Relaxed structures: Pm-3m ErMg(110) on I-42m Cu2ZnGeS4(103)

5 cells of ErMg(110) on 2 of Cu2ZnGeS4(103), with [1-10] along [010]; the film is strained by +1.4% and −0.7% in the plane and −0.4% along its normal. The learned potential PET-MAD placed the film on the substrate, for up to three pairs of terminations. DFT then relaxed up to 6 Å on each side of the interface, with the rest of the substrate held and the rest of the film rigid, and the same atoms of each slab alone.

The interface (32 Cu, 25 Er, 16 Ge, 25 Mg, 64 S and 16 Zn atoms), relaxed in r2SCAN+rVV10:
178
Lattice="5.2623 0 0 0 19.0045 0 0 0 50.4" pbc="T T F"
S 3.653 4.851 7.66
S 1.022 14.353 7.66
S 3.769 1.146 8.061
S 1.138 10.648 8.061
Cu 5.155 6.227 8.208
Cu 2.524 15.729 8.208
Zn 4.83 3.009 8.542
Zn 2.199 12.511 8.542
S 1.455 7.2 9.229
Cu 2.341 9.333 9.247
S 4.087 16.703 9.229
Cu 4.972 18.835 9.247
Ge 2.563 5.247 9.579
Ge 5.194 14.749 9.579
S 1.371 3.37 9.968
S 4.002 12.872 9.968
Cu 2.879 1.551 10.095
Cu 0.248 11.054 10.095
S 3.969 9.354 10.713
S 1.337 18.856 10.713
Zn 5.224 7.426 11.06
Zn 2.593 16.928 11.06
S 3.902 5.521 11.391
S 1.271 15.023 11.391
Cu 0.005 3.727 11.752
Cu 2.636 13.229 11.752
S 3.969 1.894 12.091
S 1.337 11.396 12.091
Ge 0.002 0.103 12.508
Ge 2.633 9.605 12.508
S 1.355 7.786 12.911
S 3.986 17.288 12.911
Cu 2.631 5.937 13.236
Cu 0 15.439 13.236
S 1.276 4.153 13.605
S 3.907 13.655 13.605
Zn 2.631 2.278 13.968
Zn 0 11.781 13.968
S 1.276 0.404 14.332
S 3.907 9.906 14.332
Cu 0 8.122 14.701
Cu 2.631 17.625 14.701
S 3.986 6.273 15.026
S 1.355 15.775 15.026
Ge 0 4.464 15.433
Ge 2.631 13.966 15.433
S 3.986 2.655 15.841
S 1.355 12.157 15.841
Cu 0 0.806 16.166
Cu 2.631 10.308 16.166
S 1.276 8.524 16.535
S 3.907 18.027 16.535
Zn 2.631 6.65 16.898
Zn 0 16.152 16.898
S 1.276 4.775 17.261
S 3.907 14.277 17.261
Cu 2.631 2.991 17.631
Cu 0 12.494 17.631
S 1.355 1.142 17.956
S 3.986 10.645 17.956
Ge 0 8.835 18.363
Ge 2.631 18.338 18.363
S 3.986 7.026 18.77
S 1.355 16.529 18.77
Cu 0 5.177 19.095
Cu 2.631 14.68 19.095
S 3.907 3.394 19.465
S 1.276 12.896 19.465
Zn 0 1.519 19.828
Zn 2.631 11.021 19.828
S 1.276 9.146 20.191
S 3.907 18.649 20.191
Cu 2.631 7.363 20.56
Cu 0 16.865 20.56
S 1.355 5.514 20.885
S 3.986 15.016 20.885
Ge 2.631 3.705 21.293
Ge 0 13.207 21.293
S 1.355 1.895 21.7
S 3.986 11.398 21.7
Cu 2.631 0.046 22.025
Cu 0 9.549 22.025
S 3.907 7.765 22.394
S 1.276 17.267 22.394
Zn 0 5.89 22.758
Zn 2.631 15.393 22.758
S 3.907 4.016 23.121
S 1.276 13.518 23.121
Cu 0 2.232 23.49
Cu 2.631 11.734 23.49
S 3.986 0.383 23.815
S 1.355 9.885 23.815
Ge 2.631 8.076 24.222
Ge 0 17.578 24.222
S 1.355 6.267 24.63
S 3.986 15.769 24.63
Cu 2.625 4.419 24.948
Cu 5.254 13.883 24.988
S 1.325 2.604 25.309
S 3.883 12.101 25.266
Zn 2.649 0.722 25.708
Zn 0.043 10.324 25.686
S 3.872 8.492 26.088
S 1.255 17.884 26.086
Cu 5.197 6.705 26.362
Cu 2.608 16.103 26.431
S 4.11 4.73 26.648
S 1.462 14.162 26.706
Ge 0.059 2.882 27.149
Ge 2.848 12.395 27.285
S 3.957 1.152 27.639
S 1.198 10.794 27.662
Cu 5.013 18.071 27.775
S 1.431 7.099 28.02
Cu 2.647 9.059 28.037
Zn 4.911 14.153 28.06
Zn 2.598 5.141 28.268
S 3.864 16.171 28.36
Cu 4.609 11.693 28.841
S 1.3 3.369 29.081
Cu 3.229 2.15 29.687
S 0.76 18.251 29.847
S 3.892 9.772 30.031
S 3.616 6.194 30.252
Ge 1.284 7.097 30.266
S 5.092 13.377 30.391
Ge 2.71 0.027 30.571
Er 4.737 16.04 30.801
Er 4.989 4.171 31.242
S 2.187 15.47 31.641
Mg 1.975 9.653 31.739
Er 4.993 0.544 31.862
Mg 1.888 13.131 31.88
Er 4.639 7.875 32.011
Er 4.553 11.408 31.963
Mg 2.431 2.447 32.199
Mg 2.237 5.702 32.341
Mg 2.307 17.608 32.61
Mg 4.778 2.354 34.47
Mg 4.744 5.88 34.549
Er 2.154 15.253 34.469
Mg 4.856 17.387 34.469
Er 2.095 11.504 34.578
Mg 4.784 13.45 34.572
Er 2.125 7.897 34.688
Mg 4.723 9.7 34.697
Er 2.168 0.456 34.821
Er 2.14 4.06 34.831
Er 4.786 0.258 37.293
Mg 2.155 2.158 37.293
Er 4.786 4.058 37.293
Mg 2.155 5.959 37.293
Er 4.786 7.859 37.293
Mg 2.155 9.76 37.293
Er 4.786 11.66 37.293
Mg 2.155 13.561 37.293
Er 4.786 15.461 37.293
Mg 2.155 17.362 37.293
Mg 4.79 2.159 39.936
Mg 4.79 5.959 39.936
Mg 4.79 9.76 39.936
Mg 4.79 13.561 39.936
Mg 4.79 17.362 39.936
Er 2.155 0.257 40.009
Er 2.155 4.058 40.009
Er 2.155 7.859 40.009
Er 2.155 11.66 40.009
Er 2.155 15.461 40.009
Er 4.785 0.259 42.543
Er 4.785 4.06 42.543
Er 4.785 7.861 42.543
Er 4.785 11.662 42.543
Er 4.785 15.463 42.543
Mg 2.153 2.16 42.672
Mg 2.153 5.961 42.672
Mg 2.153 9.762 42.672
Mg 2.153 13.563 42.672
Mg 2.153 17.364 42.672

The slab of I-42m Cu2ZnGeS4(103) alone (32 Cu, 16 Ge, 64 S and 16 Zn atoms), relaxed in r2SCAN+rVV10:
128
Lattice="5.2623 0 0 0 19.0045 0 0 0 35.84" pbc="T T F"
S 3.653 4.851 6.524
S 1.022 14.353 6.524
S 3.769 1.146 6.924
S 1.138 10.648 6.924
Cu 5.155 6.227 7.072
Cu 2.524 15.729 7.072
Zn 4.83 3.009 7.406
Zn 2.199 12.511 7.406
S 1.455 7.2 8.093
Cu 2.341 9.333 8.111
S 4.087 16.703 8.093
Cu 4.972 18.835 8.111
Ge 2.563 5.247 8.443
Ge 5.194 14.749 8.443
S 1.371 3.37 8.831
S 4.002 12.872 8.831
Cu 2.879 1.551 8.958
Cu 0.248 11.054 8.958
S 3.969 9.354 9.576
S 1.337 18.856 9.576
Zn 5.224 7.426 9.924
Zn 2.593 16.928 9.924
S 3.902 5.521 10.255
S 1.271 15.023 10.255
Cu 0.005 3.727 10.616
Cu 2.636 13.229 10.616
S 3.969 1.894 10.955
S 1.337 11.396 10.955
Ge 0.002 0.103 11.371
Ge 2.633 9.605 11.371
S 1.355 7.786 11.775
S 3.986 17.288 11.775
Cu 2.631 5.937 12.1
Cu 0 15.439 12.1
S 1.276 4.153 12.469
S 3.907 13.655 12.469
Zn 2.631 2.278 12.832
Zn 0 11.781 12.832
S 1.276 0.404 13.195
S 3.907 9.906 13.195
Cu 0 8.122 13.564
Cu 2.631 17.625 13.564
S 3.986 6.273 13.89
S 1.355 15.775 13.89
Ge 0 4.464 14.297
Ge 2.631 13.966 14.297
S 3.986 2.655 14.704
S 1.355 12.157 14.704
Cu 0 0.806 15.029
Cu 2.631 10.308 15.029
S 1.276 8.524 15.398
S 3.907 18.027 15.398
Zn 2.631 6.65 15.762
Zn 0 16.152 15.762
S 1.276 4.775 16.125
S 3.907 14.277 16.125
Cu 2.631 2.991 16.494
Cu 0 12.494 16.494
S 1.355 1.142 16.819
S 3.986 10.645 16.819
Ge 0 8.835 17.227
Ge 2.631 18.338 17.227
S 3.986 7.026 17.634
S 1.355 16.529 17.634
Cu 0 5.177 17.959
Cu 2.631 14.68 17.959
S 3.907 3.394 18.328
S 1.276 12.896 18.328
Zn 0 1.519 18.691
Zn 2.631 11.021 18.691
S 1.276 9.146 19.055
S 3.907 18.649 19.055
Cu 2.631 7.363 19.424
Cu 0 16.865 19.424
S 1.355 5.514 19.749
S 3.986 15.016 19.749
Ge 2.631 3.705 20.156
Ge 0 13.207 20.156
S 1.355 1.895 20.564
S 3.986 11.398 20.564
Cu 2.631 0.046 20.889
Cu 0 9.549 20.889
S 3.907 7.765 21.258
S 1.276 17.267 21.258
Zn 0 5.89 21.621
Zn 2.631 15.393 21.621
S 3.907 4.016 21.984
S 1.276 13.518 21.984
Cu 0 2.232 22.354
Cu 2.631 11.734 22.354
S 3.986 0.383 22.679
S 1.355 9.885 22.679
Ge 2.631 8.076 23.086
Ge 0 17.578 23.086
S 1.355 6.267 23.493
S 3.986 15.769 23.493
Cu 2.624 4.415 23.81
Cu 5.256 13.918 23.81
S 1.279 2.63 24.191
S 3.91 12.133 24.191
Zn 2.646 0.764 24.555
Zn 0.014 10.266 24.555
S 3.922 8.384 24.913
S 1.291 17.887 24.913
Cu 0.006 6.58 25.312
Cu 2.638 16.082 25.312
S 3.962 4.738 25.611
S 1.331 14.24 25.611
Ge 0.014 2.962 26.036
Ge 2.645 12.464 26.036
S 4.068 1.081 26.396
S 1.437 10.584 26.397
Cu 2.843 8.799 26.911
Cu 0.212 18.301 26.911
S 1.343 7.037 27.095
S 3.975 16.539 27.095
Zn 2.573 4.996 27.527
Zn 5.204 14.498 27.527
Cu 2.326 1.333 27.699
Cu 4.956 10.835 27.699
S 1.163 3.226 27.914
S 3.794 12.728 27.914
Ge 4.817 7.246 28.371
Ge 2.187 16.748 28.371
S 4.027 9.2 28.818
S 1.397 18.702 28.817
S 3.946 5.551 29.303
S 1.315 15.053 29.303

The strained slab of Pm-3m ErMg(110) alone (25 Er and 25 Mg atoms), relaxed in r2SCAN+rVV10:
50
Lattice="5.2623 0 0 0 19.0045 0 0 0 24" pbc="T T F"
Mg 2.148 2.148 6.606
Mg 2.148 5.949 6.606
Mg 2.148 9.75 6.607
Mg 2.148 13.55 6.607
Mg 2.148 17.352 6.607
Er 4.779 0.248 6.906
Er 4.779 4.049 6.906
Er 4.779 7.849 6.906
Er 4.779 11.65 6.906
Er 4.779 15.451 6.906
Er 2.148 0.248 9.278
Er 2.148 4.048 9.278
Er 2.148 7.849 9.278
Er 2.148 11.65 9.278
Er 2.148 15.451 9.278
Mg 4.779 2.148 9.444
Mg 4.779 5.949 9.444
Mg 4.779 9.75 9.444
Mg 4.779 13.55 9.444
Mg 4.779 17.352 9.444
Er 4.777 0.247 12.003
Mg 2.146 2.148 12.003
Er 4.777 4.048 12.003
Mg 2.146 5.949 12.003
Er 4.777 7.849 12.003
Mg 2.146 9.75 12.003
Er 4.777 11.65 12.003
Mg 2.146 13.55 12.003
Er 4.777 15.451 12.003
Mg 2.146 17.351 12.003
Mg 4.781 2.148 14.646
Mg 4.781 5.949 14.646
Mg 4.781 9.75 14.646
Mg 4.781 13.551 14.646
Mg 4.781 17.352 14.646
Er 2.146 0.247 14.719
Er 2.146 4.048 14.719
Er 2.146 7.849 14.719
Er 2.146 11.65 14.719
Er 2.146 15.451 14.719
Er 4.776 0.249 17.252
Er 4.776 4.05 17.252
Er 4.776 7.851 17.252
Er 4.776 11.652 17.252
Er 4.776 15.453 17.252
Mg 2.144 2.15 17.382
Mg 2.144 5.951 17.382
Mg 2.144 9.752 17.382
Mg 2.144 13.553 17.382
Mg 2.144 17.354 17.382

The interface (32 Cu, 25 Er, 16 Ge, 25 Mg, 64 S and 16 Zn atoms), relaxed in r2SCAN+rVV10:
178
Lattice="5.2623 0 0 0 19.0045 0 0 0 48" pbc="T T F"
S 1.319 7.01 6.581
S 3.95 16.512 6.581
S 1.392 3.361 7.09
S 4.023 12.863 7.09
Ge 2.186 5.314 7.507
Ge 4.817 14.816 7.507
S 3.788 9.33 7.991
S 1.157 18.833 7.991
Cu 2.311 1.719 8.22
Cu 4.942 11.221 8.22
Zn 5.191 7.542 8.361
Zn 2.56 17.045 8.361
S 3.967 5.508 8.791
S 1.335 15.011 8.791
Cu 0.205 3.74 9.008
Cu 2.836 13.242 9.008
S 4.059 1.957 9.519
S 1.427 11.459 9.519
Ge 0.003 0.08 9.859
Ge 2.634 9.582 9.859
S 1.329 7.798 10.278
S 3.96 17.3 10.278
Cu 2.632 5.965 10.598
Cu 0.001 15.467 10.598
S 1.29 4.161 10.988
S 3.922 13.664 10.988
Zn 2.634 2.27 11.346
Zn 0.003 11.772 11.346
S 1.273 0.401 11.708
S 3.904 9.903 11.708
Cu 0 8.122 12.082
Cu 2.631 17.625 12.082
S 3.986 6.273 12.407
S 1.355 15.775 12.407
Ge 0 4.464 12.814
Ge 2.631 13.966 12.814
S 3.986 2.655 13.221
S 1.355 12.157 13.221
Cu 0 0.806 13.546
Cu 2.631 10.308 13.546
S 1.276 8.524 13.916
S 3.907 18.027 13.916
Zn 2.631 6.65 14.279
Zn 0 16.152 14.279
S 1.276 4.775 14.642
S 3.907 14.277 14.642
Cu 2.631 2.991 15.011
Cu 0 12.494 15.011
S 1.355 1.142 15.336
S 3.986 10.645 15.336
Ge 0 8.835 15.744
Ge 2.631 18.338 15.744
S 3.986 7.026 16.151
S 1.355 16.529 16.151
Cu 0 5.177 16.476
Cu 2.631 14.68 16.476
S 3.907 3.394 16.845
S 1.276 12.896 16.845
Zn 0 1.519 17.209
Zn 2.631 11.021 17.209
S 1.276 9.146 17.572
S 3.907 18.649 17.572
Cu 2.631 7.363 17.941
Cu 0 16.865 17.941
S 1.355 5.514 18.266
S 3.986 15.016 18.266
Ge 2.631 3.705 18.673
Ge 0 13.207 18.673
S 1.355 1.895 19.081
S 3.986 11.398 19.081
Cu 2.631 0.046 19.406
Cu 0 9.549 19.406
S 3.907 7.765 19.775
S 1.276 17.267 19.775
Zn 0 5.89 20.138
Zn 2.631 15.393 20.138
S 3.907 4.016 20.502
S 1.276 13.518 20.502
Cu 0 2.232 20.871
Cu 2.631 11.734 20.871
S 3.986 0.383 21.196
S 1.355 9.885 21.196
Ge 2.631 8.076 21.603
Ge 0 17.578 21.603
S 1.355 6.267 22.01
S 3.986 15.769 22.01
Cu 2.631 4.418 22.335
Cu 0 13.92 22.335
S 1.276 2.634 22.705
S 3.907 12.136 22.705
Zn 2.631 0.759 23.068
Zn 0 10.262 23.068
S 3.907 8.387 23.431
S 1.276 17.889 23.431
Cu 0 6.603 23.8
Cu 2.631 16.106 23.8
S 3.986 4.754 24.125
S 1.355 14.257 24.125
Ge 5.255 2.957 24.547
Ge 2.656 12.463 24.551
S 1.431 10.638 24.929
S 3.89 1.217 24.976
Cu 5.15 18.378 25.14
Cu 2.844 8.886 25.395
S 1.437 7.089 25.51
S 3.948 16.514 25.562
Zn 2.659 5.204 26.036
Zn 5.249 14.601 25.969
S 3.927 12.793 26.397
S 1.131 3.393 26.485
Cu 0.164 11.13 26.75
Cu 2.517 1.632 26.79
S 1.272 18.678 26.893
S 4.342 9.156 27.131
Ge 2.512 16.866 27.229
Ge 0.826 7.631 27.642
S 1.386 14.995 27.823
S 3.446 5.557 28.247
Cu 0.457 5.426 28.468
S 1.418 11.722 28.55
Cu 0.241 3.059 28.647
Zn 2.463 9.52 28.556
Cu 3.164 13.31 28.565
S 3.762 1.556 28.712
Zn 0.594 0.38 29.019
S 3.622 17.066 29.181
Cu 4.989 15.172 29.346
Mg 5.035 9.901 29.825
Er 2.685 3.635 29.885
Er 2.361 7.222 30.149
Mg 5.006 13.022 30.601
Er 2.514 15.06 30.645
S 4.993 7.607 30.717
Er 2.804 0.039 30.792
Er 2.419 11.385 30.887
Mg 0.04 5.111 30.97
Mg 0.156 17.222 30.995
Mg 0.15 1.975 31.076
Mg 2.549 5.413 33.081
Er 5.201 15.043 33.238
Mg 2.583 1.948 33.29
Er 5.172 7.449 33.321
Mg 2.595 17.006 33.345
Er 5.158 11.336 33.377
Mg 2.573 13.259 33.423
Mg 2.513 9.347 33.453
Er 5.22 18.943 33.56
Er 5.189 3.655 33.661
Mg 5.194 1.799 36.048
Er 2.563 3.699 36.048
Mg 5.194 5.599 36.048
Er 2.563 7.5 36.048
Mg 5.194 9.4 36.048
Er 2.563 11.301 36.048
Mg 5.194 13.201 36.048
Er 2.563 15.102 36.048
Mg 5.194 17.002 36.048
Er 2.563 18.903 36.048
Mg 2.568 1.799 38.691
Mg 2.568 5.6 38.691
Mg 2.568 9.401 38.691
Mg 2.568 13.202 38.691
Mg 2.568 17.003 38.691
Er 5.195 3.699 38.764
Er 5.195 7.5 38.764
Er 5.195 11.301 38.764
Er 5.195 15.102 38.764
Er 5.195 18.902 38.764
Er 2.562 3.701 41.298
Er 2.562 7.502 41.298
Er 2.562 11.303 41.298
Er 2.562 15.104 41.298
Er 2.562 18.904 41.298
Mg 5.193 1.801 41.427
Mg 5.193 5.602 41.427
Mg 5.193 9.402 41.427
Mg 5.193 13.203 41.427
Mg 5.193 17.004 41.427

The slab of I-42m Cu2ZnGeS4(103) alone (32 Cu, 16 Ge, 64 S and 16 Zn atoms), relaxed in r2SCAN+rVV10:
128
Lattice="5.2623 0 0 0 19.0045 0 0 0 35.84" pbc="T T F"
S 1.319 7.01 6.522
S 3.95 16.512 6.522
S 1.392 3.361 7.031
S 4.023 12.863 7.031
Ge 2.186 5.314 7.447
Ge 4.817 14.816 7.447
S 3.788 9.33 7.931
S 1.157 18.833 7.931
Cu 2.311 1.719 8.161
Cu 4.942 11.221 8.161
Zn 5.191 7.542 8.302
Zn 2.56 17.045 8.302
S 3.967 5.508 8.731
S 1.335 15.011 8.731
Cu 0.205 3.74 8.949
Cu 2.836 13.242 8.949
S 4.059 1.957 9.46
S 1.427 11.459 9.46
Ge 0.003 0.08 9.799
Ge 2.634 9.582 9.799
S 1.329 7.798 10.219
S 3.96 17.3 10.219
Cu 2.632 5.965 10.539
Cu 0.001 15.467 10.539
S 1.29 4.161 10.929
S 3.922 13.664 10.929
Zn 2.634 2.27 11.287
Zn 0.003 11.772 11.287
S 1.273 0.401 11.649
S 3.904 9.903 11.649
Cu 0 8.122 12.022
Cu 2.631 17.625 12.022
S 3.986 6.273 12.347
S 1.355 15.775 12.347
Ge 0 4.464 12.755
Ge 2.631 13.966 12.755
S 3.986 2.655 13.162
S 1.355 12.157 13.162
Cu 0 0.806 13.487
Cu 2.631 10.308 13.487
S 1.276 8.524 13.856
S 3.907 18.027 13.856
Zn 2.631 6.65 14.22
Zn 0 16.152 14.22
S 1.276 4.775 14.583
S 3.907 14.277 14.583
Cu 2.631 2.991 14.952
Cu 0 12.494 14.952
S 1.355 1.142 15.277
S 3.986 10.645 15.277
Ge 0 8.835 15.684
Ge 2.631 18.338 15.684
S 3.986 7.026 16.092
S 1.355 16.529 16.092
Cu 0 5.177 16.417
Cu 2.631 14.68 16.417
S 3.907 3.394 16.786
S 1.276 12.896 16.786
Zn 0 1.519 17.149
Zn 2.631 11.021 17.149
S 1.276 9.146 17.512
S 3.907 18.649 17.512
Cu 2.631 7.363 17.882
Cu 0 16.865 17.882
S 1.355 5.514 18.207
S 3.986 15.016 18.207
Ge 2.631 3.705 18.614
Ge 0 13.207 18.614
S 1.355 1.895 19.021
S 3.986 11.398 19.021
Cu 2.631 0.046 19.346
Cu 0 9.549 19.346
S 3.907 7.765 19.715
S 1.276 17.267 19.715
Zn 0 5.89 20.079
Zn 2.631 15.393 20.079
S 3.907 4.016 20.442
S 1.276 13.518 20.442
Cu 0 2.232 20.811
Cu 2.631 11.734 20.811
S 3.986 0.383 21.136
S 1.355 9.885 21.136
Ge 2.631 8.076 21.544
Ge 0 17.578 21.544
S 1.355 6.267 21.951
S 3.986 15.769 21.951
Cu 2.631 4.418 22.276
Cu 0 13.92 22.276
S 1.276 2.634 22.645
S 3.907 12.136 22.645
Zn 2.631 0.759 23.009
Zn 0 10.262 23.009
S 3.907 8.387 23.372
S 1.276 17.889 23.372
Cu 0 6.603 23.741
Cu 2.631 16.106 23.741
S 3.986 4.754 24.066
S 1.355 14.257 24.066
Ge 0.004 2.93 24.475
Ge 2.636 12.432 24.475
S 3.961 1.146 24.893
S 1.329 10.649 24.893
Cu 2.632 8.812 25.214
Cu 0.001 18.315 25.214
S 1.267 7.02 25.587
S 3.898 16.522 25.587
Zn 2.603 5.118 25.92
Zn 5.234 14.62 25.921
S 1.338 3.192 26.28
S 3.969 12.695 26.28
Cu 2.863 1.494 26.89
Cu 0.231 10.997 26.89
S 3.999 9.176 26.997
S 1.368 18.678 26.997
Ge 5.187 7.297 27.394
Ge 2.556 16.799 27.395
Cu 4.966 3.221 27.734
Cu 2.335 12.724 27.735
S 4.08 5.344 27.768
S 1.449 14.846 27.768
Zn 4.838 0.044 28.422
Zn 2.206 9.546 28.422
Cu 2.526 6.319 28.809
Cu 5.158 15.821 28.809
S 3.77 1.897 28.925
S 1.138 11.399 28.925
S 1.019 7.706 29.314
S 3.651 17.209 29.314
